Relaxed structures: amorphous SiO2/HfO2 with an oxide layer of 75% Na and 25% Zr

Each slab has the added oxide between SiO2 below and HfO2 above. Learned potentials melted, quenched and relaxed it. DFT then relaxed only its middle, for up to 12 steps.

A slab (Hf24Na6O103Si24Zr2), relaxed in r2SCAN:
159
Lattice="10.5 0 0 0 10.5 0 0 0 28" pbc="T T F"
O 2.688 8.373 5.134
O 8.114 7.74 5.232
O 5.634 8.903 5.174
O 8.917 5.226 5.467
O 0.233 7.231 5.456
O 9.83 2.774 5.679
O 2.514 5.866 5.804
Si 4.132 8.754 5.836
O 7.098 3.295 5.883
Si 9.237 6.753 5.894
O 1.936 1.716 5.955
Si 1.753 7.309 5.982
Si 7.04 8.724 5.978
O 4.581 2.198 6.144
O 4.945 4.82 6.125
Si 8.638 3.799 6.18
O 7.721 10.191 6.197
O 3.812 10.216 6.444
Si 0.407 1.832 6.506
Si 5.612 3.394 6.548
O 10.269 0.332 6.551
Si 3.354 1.25 6.656
Si 3.883 5.871 6.699
O 4.424 7.41 6.724
Si 8.854 0.055 7.31
O 9.16 6.843 7.517
O 6.888 8.104 7.5
O 1.863 7.658 7.601
O 8.757 3.938 7.807
O 0.353 2.418 8.044
O 3.043 1.366 8.224
O 8.46 1.379 8.16
O 5.71 3.415 8.152
O 3.432 5.638 8.255
Si 8.254 7.881 8.372
O 9.001 9.326 8.354
Si 9.342 2.672 8.638
Si 2.546 6.866 8.879
Si 5.354 3.193 9.721
O 3.594 7.866 9.655
Si 2.976 1.358 9.826
O 7.812 7.315 9.787
O 1.353 6.52 9.881
O 3.852 2.703 10.164
O 9.556 2.724 10.239
O 6.321 2.031 10.32
O 3.546 10.448 10.302
O 1.499 1.597 10.454
O 5.595 4.552 10.552
O 1.234 4.141 10.724
Na 7.299 9.574 10.653
O 9.595 5.677 10.88
Si 3.812 8.938 10.9
Si 0.5 2.722 11.035
Si 0.703 5.637 11.044
Si 8.337 6.634 11.177
O 5.257 9.017 11.635
O 2.607 8.567 11.926
Si 6.45 1.846 11.958
O 7.207 5.908 12.021
O 8.794 7.968 11.955
Si 6.065 4.744 12.129
O 7.365 0.565 12.235
Na 3.073 3.969 12.354
O 6.9 3.341 12.508
O 1.193 6.007 12.529
O 0.338 2.762 12.646
O 5.065 1.438 12.736
O 1.326 0.496 13.012
O 4.875 5.039 13.107
Zr 5.79 10.158 13.517
Si 9.045 8.05 13.565
Zr 2.079 9.301 13.643
Si 0.569 1.632 13.857
O 10.099 9.217 13.857
Si 0.774 6.267 14.119
O 9.655 6.611 14.055
O 3.953 9.724 14.144
O 7.662 8.662 14.229
O 9.594 1.402 14.483
Na 7.978 2.939 14.55
O 1.596 7.573 14.638
O 6.846 0.754 14.902
Na 4.004 6.293 14.866
O 1.252 5.001 14.961
O 1.523 1.904 15.116
Na 3.947 1.829 15.175
Hf 8.742 10.242 15.192
O 10.099 9.487 16.531
O 4.908 0.061 16.674
O 5.219 6.135 16.723
O 5.39 3.084 16.824
Na 6.496 8.169 16.831
O 7.884 3.012 16.864
O 2.783 3.139 16.906
O 7.87 6.305 16.888
O 2.664 6.701 16.905
Hf 1.585 4.894 17.023
O 2.198 10.105 16.982
O 7.736 10.18 16.953
Hf 6.396 1.282 17.201
Hf 1.416 1.56 17.191
Hf 6.57 4.797 17.326
Hf 1.232 8.235 17.334
O 0.174 6.324 17.356
O 0.256 3.453 17.528
O 10.257 1.13 18.253
Hf 4.084 6.628 18.402
Hf 9.001 6.686 18.448
O 4.98 8.392 18.435
Hf 3.899 10.072 18.352
Hf 9.078 2.877 18.455
Hf 4.062 3.112 18.506
Hf 9.085 9.926 18.451
O 5.113 1.345 18.794
O 10.362 8.364 18.781
O 7.795 1.29 18.913
O 2.563 1.433 18.867
O 5.268 4.805 18.869
O 8.092 4.759 18.908
O 2.618 4.853 18.857
O 2.52 8.327 18.906
O 7.838 8.297 18.918
O 3.75 3.073 20.575
O 9.002 3.065 20.577
O 3.757 6.565 20.575
O 9.005 6.568 20.574
O 3.755 10.063 20.578
O 9.005 10.065 20.577
O 1.226 3.066 20.772
O 6.476 3.067 20.771
O 1.232 6.568 20.766
O 6.481 6.568 20.774
O 1.229 10.067 20.772
O 6.479 10.066 20.768
Hf 2.341 1.317 21.061
Hf 7.593 1.317 21.061
Hf 2.344 4.818 21.059
Hf 7.592 4.817 21.06
Hf 2.348 8.318 21.061
Hf 7.597 8.317 21.062
Hf 5.005 3.067 22.158
Hf 10.256 3.065 22.161
Hf 5.01 6.566 22.161
Hf 10.262 6.566 22.156
Hf 5.012 10.065 22.159
Hf 10.26 10.064 22.16
O 3.716 1.322 22.53
O 8.964 1.317 22.534
O 3.713 4.82 22.535
O 8.965 4.82 22.531
O 3.721 8.316 22.535
O 8.971 8.318 22.534
O 0.905 1.315 22.588
O 6.155 1.315 22.584
O 0.906 4.817 22.582
O 6.154 4.815 22.585
O 0.912 8.315 22.584
O 6.162 8.318 22.586

A slab (Hf24Na6O103Si24Zr2), relaxed in r2SCAN:
159
Lattice="10.5 0 0 0 10.5 0 0 0 29" pbc="T T F"
O 8.064 9.692 5.455
O 6.904 7.275 5.697
O 8.141 2.042 5.897
O 1.685 6.778 5.966
O 9.667 7.594 5.971
O 1.143 9.414 5.96
O 4.306 6.373 6.093
Si 8.178 8.204 6.161
O 1.596 1.596 6.274
O 2.412 4.269 6.334
Si 8.206 0.493 6.45
Si 0.683 7.931 6.494
O 10.346 3.455 6.649
Si 2.838 5.842 6.62
Si 5.647 7.048 6.749
Si 0.858 0.258 6.842
Si 1.409 3.101 6.907
O 9.749 0.4 6.964
Si 8.802 3.103 6.973
O 8.108 4.556 7.148
O 6.993 0.261 7.545
O 5.395 8.51 7.478
O 7.948 8.412 7.781
O 6.148 6.028 7.897
O 0.767 7.976 8.125
O 2.857 6.079 8.214
Si 6.639 9.309 8.214
O 8.52 2.298 8.37
O 1.36 10.481 8.365
O 1.627 2.932 8.494
Si 7.375 5.182 8.465
Si 2.154 4.612 9.067
O 8.582 5.997 9.201
Si 0.899 9.18 9.215
O 6.852 3.969 9.399
O 0.758 5.229 9.677
O 6.435 9.698 9.708
Si 8.042 2.941 9.814
O 3.376 4.103 9.965
Si 9.729 5.426 10.205
O 2.216 8.851 10.197
O 10.113 9.11 10.287
O 9.195 3.89 10.566
O 7.411 1.858 10.819
O 4.926 8.2 11.121
Si 3.277 3.046 11.246
Si 6.25 9.127 11.18
O 2.19 1.939 11.274
O 9.733 6.614 11.367
Si 3.261 8.333 11.42
O 4.822 2.446 11.458
Si 9.35 8.245 11.5
O 7.709 8.434 11.529
O 2.754 6.785 11.713
Na 1.526 0.019 11.844
Si 6.164 1.648 11.857
O 6.011 0.003 12.061
O 2.738 4.164 12.355
O 3.156 9.304 12.64
Si 3.092 5.666 12.828
O 9.904 8.69 12.962
Na 0.852 2.476 13.056
O 4.674 5.742 13.21
O 6.629 2.128 13.312
O 0.663 0.399 13.891
Na 0.093 6.593 13.896
Na 4.706 10.075 13.924
O 2.277 5.864 14.245
Si 0.164 9.458 14.31
O 6.465 4.488 14.614
Si 4.923 4.95 14.613
Si 6.891 2.932 14.697
O 1.39 8.435 14.656
O 8.539 2.988 14.775
O 3.903 3.691 14.76
O 0.622 3.315 15.196
Si 9.623 3.864 15.604
O 9.723 5.463 15.626
O 9.737 9.438 15.647
Na 2.335 0.284 15.706
Na 7.899 0.347 15.786
O 6.178 2.096 15.847
O 4.531 5.968 15.825
Zr 2.828 7.607 15.801
O 4.233 9.056 15.836
Hf 2.33 4.313 15.892
O 1.778 6.006 16.779
O 9.226 3.651 17.216
O 1.628 8.434 17.338
O 3.746 3.878 17.41
O 3.879 0.599 17.515
O 6.401 0.325 17.649
O 1.146 0.634 17.636
O 9.109 0.626 17.634
O 1.181 3.768 17.69
O 6.313 4.048 17.714
Hf 10.34 5.698 17.712
O 3.88 7.454 17.74
O 6.426 7.501 17.669
O 9.484 7.474 17.694
Hf 10.307 9.367 17.712
Hf 5.203 2.177 17.768
Hf 5.016 9.249 17.818
Zr 5.113 5.775 17.957
Hf 10.359 2.154 18.155
Hf 2.549 0.518 19.149
O 8.858 5.55 19.117
Hf 7.805 7.488 19.129
Hf 2.397 7.59 19.137
Hf 7.705 0.428 19.189
Hf 2.574 3.953 19.199
Hf 7.649 3.957 19.203
O 8.874 9.252 19.27
O 3.684 2.271 19.368
O 3.655 5.66 19.386
O 3.653 9.306 19.359
O 6.33 2.182 19.526
O 8.872 2.314 19.497
O 1.057 5.894 19.453
O 6.394 5.76 19.645
O 6.37 9.212 19.627
O 1.065 9.259 19.608
O 1.141 2.222 19.698
O 2.235 0.497 21.276
O 7.484 0.504 21.283
O 2.235 4.004 21.277
O 7.491 4.001 21.285
O 2.24 7.5 21.276
O 7.49 7.494 21.281
O 4.959 0.503 21.478
O 10.205 0.501 21.468
O 4.96 4 21.47
O 10.211 4.004 21.481
O 4.963 7.5 21.478
O 10.212 7.504 21.473
Hf 0.821 2.25 21.756
Hf 6.075 2.252 21.768
Hf 6.077 5.75 21.764
Hf 0.826 5.754 21.762
Hf 0.825 9.254 21.758
Hf 6.073 9.252 21.765
Hf 3.484 0.5 22.863
Hf 8.739 0.5 22.865
Hf 3.487 4 22.86
Hf 8.739 4.001 22.871
Hf 3.487 7.499 22.864
Hf 8.74 7.501 22.866
O 2.188 2.25 23.229
O 7.441 2.255 23.244
O 2.19 5.756 23.239
O 7.442 5.75 23.243
O 2.192 9.252 23.233
O 7.444 9.25 23.235
O 9.883 2.246 23.285
O 4.63 2.255 23.289
O 4.632 5.746 23.284
O 9.885 5.756 23.289
O 4.633 9.25 23.289
O 9.886 9.253 23.286

A slab (Hf24Na6O103Si24Zr2), relaxed in r2SCAN:
159
Lattice="10.5 0 0 0 10.5 0 0 0 29" pbc="T T F"
O 3.106 8.949 5.481
O 0.48 10.253 5.51
O 5.95 8.423 5.633
O 4.925 0.256 5.962
O 8.492 9.428 6.069
O 8.967 1.576 6.211
Si 4.584 9.181 6.159
Si 1.683 9.349 6.204
O 7.892 6.78 6.307
Si 9.61 0.079 6.389
Si 7.364 8.308 6.477
O 0.907 7.991 6.598
O 6.48 2.259 6.725
O 8.209 4.13 6.901
O 10.202 5.732 7.02
Si 8.014 2.541 7.133
Si 5.309 1.259 7.166
Si 8.597 5.654 7.251
O 3.987 2.076 7.534
O 2.145 10.183 7.516
Si 0.682 6.831 7.676
O 4.511 8.769 7.753
O 10.131 0.107 7.946
O 2.105 6.207 8.048
O 7.072 8.589 8.06
O 5.833 0.377 8.429
Si 1.116 0.447 8.509
O 1.533 2.036 8.494
O 8.243 2.182 8.705
Si 3.064 2.583 8.732
Si 5.747 9.278 8.699
O 3.358 4.165 8.8
O 8.265 6.064 8.801
O 0.012 7.313 9.081
Si 2.675 5.5 9.367
Si 9.202 6.862 9.929
O 0.82 10.378 9.979
O 3.702 1.932 10.072
Si 8.328 1.65 10.182
O 5.619 8.906 10.243
O 7.859 0.148 10.346
O 1.461 4.893 10.33
O 3.638 6.38 10.313
O 3.078 9.444 10.427
O 8.463 8.112 10.626
O 9.78 5.948 11.183
Si 1.769 10.01 11.224
O 8.771 2.62 11.278
Si 4.445 9.276 11.291
Si 8.317 9.499 11.469
Si 3.628 1.506 11.627
Si 0.779 5.465 11.7
O 4.654 0.26 11.932
O 2.107 0.984 11.872
Si 3.532 6.599 11.955
O 9.631 10.129 12.111
O 1.905 6.494 12.261
O 4.188 8.055 12.306
O 1.423 9.043 12.421
O 3.875 2.732 12.588
Na 10.461 2.015 12.694
Na 8.39 4.425 12.703
O 7.213 9.393 12.653
O 4.362 5.541 12.792
O 0.445 4.418 12.943
O 9.393 7.68 13.819
Hf 0.066 9.467 13.816
Hf 4.247 3.945 14.023
O 6.561 1.014 14.076
O 6.27 3.69 14.099
O 8.743 2.606 14.222
Si 7.285 10.026 14.17
O 0.836 0.705 14.476
Si 7.184 2.46 14.593
Si 0.891 4.484 14.601
O 2.451 4.868 14.614
O 8.815 10.362 14.69
O 10.489 5.688 15.251
Si 9.842 7.191 15.277
O 6.604 9.089 15.259
O 0.593 3.107 15.415
O 3.77 2.696 15.55
O 0.565 8.305 15.56
Na 2.444 6.883 15.826
Zr 9.574 1.493 15.93
Na 5.256 0.902 16.017
Hf 2.207 1.334 16.007
O 7.249 2.286 16.218
O 3.295 10.297 16.473
O 8.901 7.519 16.555
O 0.589 0.379 16.922
Zr 7.064 8.577 17.219
O 5.219 7.567 17.36
O 5.507 4.841 17.501
O 8.663 10.002 17.491
O 8.644 4.762 17.617
O 2.271 5.384 17.556
O 2.212 2.449 17.691
Na 0.347 3.886 17.684
Hf 0.054 8.989 17.66
O 5.712 10.067 17.694
O 9.359 2.148 17.795
Hf 3.649 3.823 17.8
O 1.975 8.242 17.848
Hf 7.114 3.532 17.958
Hf 3.867 8.968 17.997
O 5.05 2.367 18.154
O 7.294 7.267 18.834
O 10.406 7.357 18.881
Hf 5.453 6.225 19.073
Hf 8.838 0.718 19.179
Na 1.831 0.93 19.177
Hf 8.932 5.966 19.155
Hf 1.843 6.457 19.166
Hf 5.62 0.828 19.265
O 7.288 2.093 19.346
O 3.752 7.348 19.416
O 0.025 10.071 19.49
O 3.796 4.71 19.602
O 3.84 10.225 19.567
O 7.095 4.828 19.665
O 0.25 4.986 19.657
O 7.238 10.067 19.711
O 1.954 0.787 21.294
O 5.455 0.787 21.298
O 8.955 0.788 21.297
O 1.956 6.039 21.303
O 5.455 6.035 21.3
O 8.958 6.039 21.3
O 1.958 3.512 21.492
O 5.457 3.508 21.494
O 8.958 3.512 21.497
O 1.958 8.76 21.495
O 5.458 8.758 21.492
O 8.957 8.76 21.494
Hf 0.208 4.627 21.785
Hf 3.708 4.625 21.783
Hf 7.208 4.624 21.782
Hf 0.206 9.875 21.779
Hf 3.709 9.873 21.777
Hf 7.208 9.875 21.781
Hf 1.957 2.037 22.88
Hf 5.457 2.036 22.884
Hf 8.957 2.037 22.883
Hf 1.956 7.289 22.888
Hf 5.457 7.287 22.884
Hf 8.957 7.288 22.885
O 3.707 0.741 23.248
O 0.207 0.742 23.25
O 7.208 0.741 23.255
O 0.21 3.182 23.307
O 3.707 3.183 23.308
O 7.206 3.182 23.309
O 0.206 5.993 23.259
O 3.709 5.992 23.256
O 7.207 5.992 23.253
O 0.206 8.435 23.307
O 3.708 8.434 23.308
O 7.205 8.433 23.308

A slab (Hf24Na6O103Si24Zr2), relaxed in r2SCAN:
159
Lattice="10.5 0 0 0 10.5 0 0 0 28" pbc="T T F"
O 5.563 3.87 5.143
O 8.309 4.967 5.157
O 2.836 3.386 5.377
O 0.028 6.51 5.416
O 0.514 9.245 5.532
O 0.252 3.848 5.64
O 1.137 1.319 5.834
Si 7.028 4.199 5.844
Si 9.777 5.136 5.878
O 6.629 0.207 6.037
Si 4.324 3.213 6.019
O 9.182 0.542 6.056
O 4.456 1.588 6.147
O 7.637 2.713 6.053
Si 1.472 2.885 6.113
Si 0.607 7.782 6.246
O 4.326 9.26 6.196
Si 0.201 0.11 6.367
Si 5.103 0.162 6.589
Si 7.81 1.194 6.552
O 2.194 7.564 6.564
O 6.644 5.121 7.139
Si 3.623 8.075 7.135
O 4.559 6.758 7.348
O 4.365 4.037 7.441
O 9.522 5.233 7.466
O 10.154 7.907 7.569
O 1.792 2.909 7.705
Si 5.218 5.362 7.907
O 0.399 10.289 7.989
O 5.194 0.178 8.196
O 7.838 1.337 8.154
O 3.38 8.829 8.56
Si 10.381 8.952 8.802
Na 4.187 2.206 8.853
Si 9.243 4.739 8.984
O 7.962 3.774 9.143
Si 1.468 3.388 9.235
O 10.399 3.672 9.397
Si 4.456 9.741 9.368
Si 7.716 2.205 9.496
O 5.335 5.405 9.492
O 2.161 4.812 9.578
O 8.981 8.776 9.596
O 9.048 6.065 9.896
O 1.016 8.677 9.909
O 5.623 8.811 9.944
O 6.145 2.247 9.971
O 2.166 2.222 10.113
O 3.63 0.176 10.393
Si 8.879 7.514 10.638
O 8.623 1.555 10.657
Si 5.147 5.406 11.118
Si 2.206 5.191 11.192
Si 2.959 1.383 11.312
O 2.025 6.778 11.361
O 7.533 7.713 11.446
Si 1.086 8.093 11.441
Si 5.806 2.657 11.536
Si 6.014 8.32 11.47
O 3.728 4.872 11.585
O 4.268 2.27 11.725
O 6.148 4.261 11.699
O 5.234 6.882 11.705
O 10.046 7.613 11.762
O 1.257 4.288 12.07
Si 8.45 1.573 12.315
O 6.817 1.876 12.461
O 5.583 9.36 12.517
O 2.042 1.193 12.588
O 1.662 9.034 12.551
O 9.338 2.726 12.992
O 8.658 0.283 13.227
Na 3.895 8.026 13.345
Na 7.928 4.452 13.604
Zr 1.132 3.073 13.767
Na 8.724 8.651 13.831
Na 5.534 0.111 14.297
Hf 1.516 10.161 14.335
O 0.438 1.385 14.737
O 3.338 9.603 14.747
O 2.761 3.198 14.915
O 0.141 4.332 14.866
O 7.249 2.607 15.02
Na 1.178 6.509 14.985
O 6.883 8.24 15.027
O 0.23 8.819 14.97
Hf 8.91 1.455 15.132
O 6.659 5.517 15.092
O 4.448 7.257 15.442
Si 6.046 6.929 15.534
O 8.663 10.307 16.16
Hf 7.141 3.783 16.614
O 5.363 10.107 16.632
O 1.797 10.32 16.566
Zr 3.574 8.874 16.689
O 9.121 2.58 16.761
Hf 3.229 3.609 16.825
O 1.828 5.146 16.758
O 8.8 5.15 16.769
O 1.804 7.792 16.79
Hf 0.011 3.979 16.892
O 5.109 4.435 16.883
Hf 7.217 9.147 16.911
Hf 0.107 8.915 17.124
O 6.281 7.181 17.212
O 8.784 7.954 17.278
O 1.387 2.649 17.552
O 3.749 1.918 17.766
O 6.55 2.299 17.803
O 3.779 7.321 18.242
Hf 5.411 0.842 18.315
Hf 1.926 0.865 18.295
Hf 1.945 6.39 18.349
Hf 5.195 5.857 18.364
Hf 8.925 6.269 18.405
O 0.19 7.404 18.593
O 3.529 10.044 18.676
O 0.277 10.172 18.678
O 3.436 4.79 18.792
O 0.006 4.901 18.752
O 7.101 5.088 18.759
O 6.888 9.9 18.752
O 1.803 0.78 20.428
O 5.308 0.778 20.427
O 8.807 0.782 20.428
O 1.812 6.031 20.441
O 5.311 6.03 20.441
O 8.814 6.035 20.447
O 1.807 3.504 20.632
O 5.31 3.503 20.629
O 8.81 3.507 20.636
O 5.31 8.749 20.625
O 1.812 8.751 20.625
O 8.811 8.753 20.633
Hf 0.06 4.621 20.928
Hf 3.56 4.619 20.921
Hf 7.06 4.621 20.926
Hf 0.062 9.869 20.909
Hf 3.561 9.867 20.907
Hf 7.059 9.867 20.911
Hf 1.807 2.029 22.015
Hf 5.308 2.029 22.014
Hf 8.807 2.029 22.017
Hf 1.813 7.284 22.023
Hf 5.311 7.282 22.024
Hf 8.813 7.286 22.029
O 0.055 0.734 22.384
O 3.558 0.736 22.379
O 7.057 0.734 22.384
O 0.058 3.175 22.45
O 3.558 3.176 22.445
O 7.057 3.176 22.448
O 0.068 5.988 22.404
O 3.563 5.987 22.396
O 7.061 5.987 22.401
O 0.065 8.432 22.443
O 3.562 8.432 22.444
O 7.059 8.431 22.445

A slab (Hf24Na6O103Si24Zr2), relaxed in r2SCAN:
159
Lattice="10.5 0 0 0 10.5 0 0 0 28" pbc="T T F"
O 8.124 0.929 5.147
O 9.106 3.44 5.348
O 7.974 6.078 5.291
O 0.269 1.223 5.419
O 7.489 8.835 5.364
O 5.513 0.102 5.46
Si 9.298 1.867 5.785
Si 7.098 10.354 5.809
O 2.879 0.58 5.959
Si 7.268 7.373 6.045
O 4.642 2.486 6.052
Si 8.251 4.642 6.07
O 5.643 7.14 6.084
O 1.047 9.253 6.224
Si 1.318 0.357 6.34
Si 4.408 0.924 6.344
O 6.774 4.021 6.269
O 4.247 4.987 6.306
O 2.831 7.26 6.403
Si 5.257 3.793 6.738
Si 4.265 6.544 6.726
Si 1.547 7.996 7.13
O 7.22 0.104 7.421
O 9.171 1.807 7.405
O 0.276 7.023 7.413
O 9.016 5.047 7.459
O 8.074 7.434 7.478
O 4.71 0.629 7.934
O 1.049 0.831 7.877
Si 9.333 6.546 8.033
O 5.75 8.758 8.237
O 4.401 6.579 8.348
O 5.366 3.629 8.351
O 2.059 8.61 8.537
Si 6.03 10.327 8.474
Si 10.263 1.562 8.558
O 2.837 3.448 8.911
O 0.215 2.936 9.286
Si 5.118 7.693 9.259
O 9.458 0.539 9.524
Si 4.337 3.516 9.562
O 9.339 6.508 9.663
O 6.432 0.059 9.998
Si 1.616 3.38 10.039
Na 8.711 4.099 9.978
Si 2.517 8.759 10.092
O 6.264 7.096 10.212
O 4.117 8.546 10.179
O 4.7 2.193 10.427
O 4.469 4.772 10.578
O 1.351 4.877 10.572
O 1.926 7.465 10.829
O 2.202 10.159 10.793
O 9.936 8.789 10.853
Si 9.625 10.395 11.006
Si 9.461 7.263 11.134
O 1.92 2.403 11.274
O 7.06 4.321 11.262
Si 1.58 6.106 11.617
Si 6.666 10.316 11.57
O 0.169 0.812 11.735
Si 5.63 4.64 11.757
Si 6.498 7.319 11.808
O 8.244 10.398 11.866
Si 1.87 0.785 12.002
Si 4.762 1.97 12.036
O 8.1 7.202 11.999
O 0.023 6.49 12.094
O 6.14 8.88 12.147
O 6.014 1.008 12.418
O 5.572 6.153 12.539
O 3.484 1.187 12.58
O 4.953 3.455 12.727
O 2.49 5.812 12.862
O 1.584 0.095 13.481
Na 2.639 3.459 13.473
Na 0.984 8.476 13.718
Na 7.796 9.53 14.377
Zr 4.113 6.468 14.564
O 5.858 7.615 14.814
O 2.797 7.848 14.849
Na 3.824 0.29 14.869
O 9.886 2.327 14.886
Na 1.093 5.758 14.883
Zr 0.584 0.754 15.17
O 3.149 4.794 15.208
O 9.934 9.415 15.163
O 2.252 2.004 15.297
O 5.108 1.454 16.491
O 4.338 6.765 16.635
O 8.093 7.025 16.605
O 1.54 9.903 16.595
Hf 9.584 3.163 16.674
Hf 2.731 3.328 16.689
O 7.838 4.279 16.662
O 0.85 4.361 16.651
O 0.828 7.207 16.671
O 4.468 9.354 16.715
O 7.678 9.502 16.661
Hf 6.162 8.034 16.757
Hf 9.589 8.328 16.899
O 4.633 4.006 17.032
Hf 2.729 8.182 16.956
O 0.261 1.627 17.244
O 8.137 1.777 17.171
Hf 6.326 2.849 17.299
O 2.881 1.579 18.113
Hf 4.558 0.336 18.153
Hf 7.987 5.644 18.235
Hf 7.781 0.175 18.299
Hf 1.295 0.378 18.34
Hf 4.436 5.544 18.317
Hf 0.883 5.697 18.282
O 6.193 6.699 18.322
O 2.66 6.771 18.458
O 9.719 9.702 18.522
O 9.679 6.826 18.555
O 9.678 4.218 18.661
O 2.62 4.271 18.661
O 6.172 9.426 18.713
O 2.797 9.467 18.746
O 6.185 1.487 18.779
O 6.315 4.245 18.82
O 0.967 0.126 20.391
O 4.467 0.132 20.388
O 7.968 0.133 20.39
O 0.971 5.375 20.395
O 4.468 5.384 20.393
O 7.967 5.385 20.395
O 0.97 2.85 20.586
O 4.468 2.858 20.589
O 7.971 2.859 20.583
O 0.968 8.099 20.576
O 4.469 8.106 20.59
O 7.967 8.106 20.588
Hf 2.718 3.971 20.878
Hf 6.22 3.975 20.874
Hf 9.722 3.973 20.877
Hf 2.717 9.22 20.869
Hf 6.218 9.223 20.875
Hf 9.719 9.222 20.871
Hf 0.968 1.382 21.976
Hf 4.467 1.385 21.974
Hf 7.968 1.389 21.972
Hf 0.968 6.637 21.975
Hf 4.467 6.635 21.979
Hf 7.968 6.638 21.98
O 2.717 0.09 22.342
O 6.215 0.095 22.345
O 9.717 0.092 22.343
O 2.721 5.342 22.349
O 6.216 5.344 22.348
O 9.719 5.344 22.348
O 2.716 2.532 22.406
O 6.221 2.535 22.398
O 9.719 2.534 22.403
O 2.713 7.784 22.401
O 6.218 7.786 22.407
O 9.722 7.787 22.399

A slab (Hf24Na6O103Si24Zr2), relaxed in r2SCAN:
159
Lattice="10.5 0 0 0 10.5 0 0 0 28" pbc="T T F"
O 7.371 4.934 5.089
O 4.651 5.591 5.061
O 1.428 1.684 5.336
O 9.384 2.866 5.331
O 2.756 3.813 5.297
O 6.246 7.569 5.276
O 9.777 0.232 5.601
Si 6.162 5.963 5.578
O 4.251 1.66 5.763
Si 10.389 1.69 5.905
O 6.855 2.518 5.941
Si 8.045 3.649 5.917
Si 3.29 5.213 5.88
O 2.093 6.323 5.892
O 6.211 10.37 5.902
Si 2.782 2.344 5.985
O 8.3 8.687 6.049
O 0.492 8.458 6.239
Si 6.706 8.83 6.222
Si 5.757 1.38 6.376
Si 9.676 9.382 6.484
Si 1.117 7.121 6.931
O 6.214 5.723 7.184
O 8.59 4.231 7.357
O 3.717 4.89 7.41
O 10.267 6.33 7.416
O 10.495 1.789 7.536
O 2.528 2.356 7.604
O 6.161 8.542 7.719
O 5.701 1.542 7.989
O 9.468 9.701 8.055
O 0.676 4.146 8.221
Si 9.78 4.975 8.183
Si 5.046 5.304 8.215
O 2.06 7.514 8.202
Si 1.121 2.605 8.378
O 3.876 9.117 8.945
Si 5.209 8.209 8.968
O 5.631 3.987 9.088
O 4.845 6.618 9.135
O 1.359 9.9 9.187
Si 2.369 8.626 9.347
Si 5.935 2.362 9.366
Si 10.266 9.768 9.428
O 9.214 5.564 9.588
O 7.453 1.924 9.909
O 1.249 2.388 9.927
O 9.983 8.295 10.033
O 9.739 0.499 10.341
O 5.92 8.609 10.346
O 5.001 1.826 10.575
Na 1.256 4.5 10.648
Si 9.515 6.853 10.59
O 2.332 8.155 10.864
Si 8.307 0.983 10.953
O 8.028 7.216 11.2
Si 7.095 8.541 11.439
O 7.705 10.026 11.389
O 0.132 6.334 11.567
Na 4.054 9.732 11.801
Na 1.411 1.485 11.889
Na 6.562 5.16 11.95
O 2.688 5.451 12.03
Si 4.835 2.095 12.207
O 8.555 1.857 12.309
O 4.898 3.693 12.442
Zr 1.815 7.088 12.616
O 3.514 1.393 12.73
O 6.358 8.226 12.817
O 6.116 1.387 13.002
O 3.057 8.635 13.411
Si 7.562 1.795 13.645
Hf 3.432 4.504 13.659
O 6.411 5.89 14.129
O 0.42 6.975 14.127
O 1.776 3.679 14.243
Si 6.545 7.497 14.28
O 3.269 6.376 14.386
O 7.448 3.156 14.484
O 8.153 0.573 14.584
Si 3.646 7.921 14.734
O 7.929 7.969 14.955
O 5.253 8.145 15.042
Na 3.539 1.307 15.108
O 10.353 1.864 15.287
O 4.526 3.935 15.268
O 10.418 9.622 15.421
Si 9.54 0.496 15.471
Zr 9.648 6.936 15.546
Hf 6.487 4.482 15.721
Hf 0.868 3.473 16.006
O 2.955 8.479 16.053
O 10.102 5 16.269
O 7.867 5.79 16.508
Na 6.897 9.675 16.492
O 2.592 2.674 16.72
O 5.002 0.489 16.922
O 5.226 5.733 16.922
O 2.119 5.234 17.021
O 2.063 0.252 17.114
O 9.096 0.292 17.064
O 5.808 3.204 17.346
Hf 3.857 4.204 17.312
O 10.454 7.526 17.329
Hf 0.551 9.507 17.432
Hf 3.791 9.509 17.575
O 0.357 2.668 18.056
O 8.33 3.275 18.055
Hf 8.933 5.088 18.102
O 5.416 8.461 18.082
O 2.095 8.492 18.444
Hf 5.424 1.647 18.537
Hf 1.744 6.525 18.506
Hf 2.075 1.728 18.558
Hf 5.556 6.634 18.642
Hf 9.079 1.584 18.659
O 3.73 2.921 18.917
O 7.208 0.759 19.044
O 3.704 5.768 19.045
O 0.26 0.256 19.093
O 0.17 5.496 19.14
O 7.265 5.713 19.123
O 3.728 0.346 19.161
O 1.97 1.608 20.778
O 5.465 1.607 20.772
O 8.974 1.61 20.77
O 1.971 6.857 20.774
O 5.468 6.858 20.774
O 8.971 6.861 20.771
O 1.969 4.335 20.968
O 5.466 4.336 20.963
O 8.967 4.338 20.964
O 1.971 9.584 20.966
O 5.467 9.586 20.97
O 8.97 9.59 20.966
Hf 0.221 0.206 21.259
Hf 3.718 0.204 21.263
Hf 7.218 0.203 21.257
Hf 0.217 5.455 21.257
Hf 3.717 5.456 21.259
Hf 7.217 5.455 21.257
Hf 1.968 2.871 22.359
Hf 5.466 2.87 22.353
Hf 8.968 2.869 22.352
Hf 1.968 8.12 22.357
Hf 5.468 8.119 22.358
Hf 8.969 8.122 22.354
O 0.218 1.58 22.729
O 3.719 1.581 22.732
O 7.219 1.58 22.723
O 0.219 6.832 22.726
O 3.718 6.83 22.729
O 7.22 6.83 22.726
O 0.216 4.021 22.783
O 3.718 4.022 22.785
O 7.215 4.019 22.779
O 0.219 9.273 22.783
O 3.717 9.271 22.79
O 7.219 9.271 22.783
